Relaxed structures: Fm-3m Ag(111) on P4/nmm Ba2OTe(001)

14 cells of Ag(111) on 4 of Ba2OTe(001), with [1-21] along [100]; the film is strained by +0.8% and −0.2% in the plane and −0.1% along its normal. The learned potential PET-MAD placed the film on the substrate, for up to three pairs of terminations. DFT then relaxed up to 6 Å on each side of the interface, with the rest of the substrate held and the rest of the film rigid, and the same atoms of each slab alone.

The strained slab of Fm-3m Ag(111) alone (Ag70), relaxed in r2SCAN+rVV10:
70
Lattice="5.0417 0 0 0 20.167 0 0 0 22.4" pbc="T T F"
Ag 2.526 1.072 6.502
Ag 0.005 2.513 6.501
Ag 2.526 3.953 6.502
Ag 0.004 5.395 6.502
Ag 2.526 6.834 6.502
Ag 0.004 8.275 6.502
Ag 2.525 9.715 6.502
Ag 0.005 11.156 6.502
Ag 2.525 12.596 6.502
Ag 0.005 14.038 6.502
Ag 2.527 15.477 6.502
Ag 0.006 16.918 6.502
Ag 2.527 18.358 6.502
Ag 0.006 19.799 6.502
Ag 4.199 1.071 8.857
Ag 1.678 2.512 8.857
Ag 4.199 3.952 8.857
Ag 1.678 5.392 8.858
Ag 4.198 6.833 8.857
Ag 1.677 8.273 8.857
Ag 4.198 9.714 8.858
Ag 1.677 11.154 8.858
Ag 4.199 12.596 8.858
Ag 1.677 14.035 8.858
Ag 4.198 15.476 8.857
Ag 1.677 16.916 8.857
Ag 4.198 18.358 8.857
Ag 1.677 19.797 8.858
Ag 0.824 1.071 11.198
Ag 3.345 2.511 11.198
Ag 0.824 3.952 11.198
Ag 3.345 5.392 11.198
Ag 0.824 6.833 11.198
Ag 3.345 8.273 11.198
Ag 0.824 9.714 11.198
Ag 3.345 11.154 11.198
Ag 0.824 12.595 11.198
Ag 3.345 14.035 11.198
Ag 0.824 15.476 11.198
Ag 3.345 16.916 11.198
Ag 0.824 18.357 11.198
Ag 3.345 19.797 11.198
Ag 2.502 1.067 13.544
Ag 5.023 2.508 13.544
Ag 2.502 3.949 13.544
Ag 5.023 5.389 13.544
Ag 2.502 6.83 13.544
Ag 5.023 8.27 13.544
Ag 2.502 9.71 13.544
Ag 5.023 11.151 13.544
Ag 2.502 12.591 13.544
Ag 5.023 14.032 13.544
Ag 2.502 15.473 13.544
Ag 5.023 16.913 13.544
Ag 2.502 18.353 13.544
Ag 5.023 19.794 13.544
Ag 4.179 1.07 15.899
Ag 1.658 2.511 15.899
Ag 4.179 3.951 15.899
Ag 1.658 5.392 15.899
Ag 4.179 6.832 15.899
Ag 1.658 8.273 15.899
Ag 4.179 9.713 15.899
Ag 1.658 11.154 15.899
Ag 4.179 12.594 15.899
Ag 1.658 14.035 15.899
Ag 4.179 15.475 15.899
Ag 1.658 16.916 15.899
Ag 4.179 18.356 15.899
Ag 1.658 19.797 15.899
